Relaxed surfaces of TaO (Pm-3m)

Miller indices refer to the conventional cell with roughly a = 4.2 Å. A slab's termination, or an adsorbate's site, needn't be the most stable one. Unless it was free, the lattice is the bulk crystal's, which may come from another functional.

A (100) slab with O beyond the crystal's formula (O11Ta10), relaxed in PBEsol:
21
Lattice="4.1909 0 0 0 4.1909 0 0 0 27.4727" pbc="T T F"
O 2.095 0 7.459
O 0 2.095 7.459
Ta 2.095 2.095 7.589
Ta 2.095 0 9.494
Ta 0 2.095 9.494
O 0 0 9.628
O 2.095 0 11.642
O 0 2.095 11.642
Ta 2.095 2.095 11.672
O 0 0 13.736
Ta 2.095 0 13.736
Ta 0 2.095 13.736
O 2.095 0 15.83
O 0 2.095 15.83
Ta 2.095 2.095 15.801
O 0 0 17.845
Ta 2.095 0 17.979
Ta 0 2.095 17.979
Ta 2.095 2.095 19.884
O 2.095 0 20.014
O 0 2.095 20.014
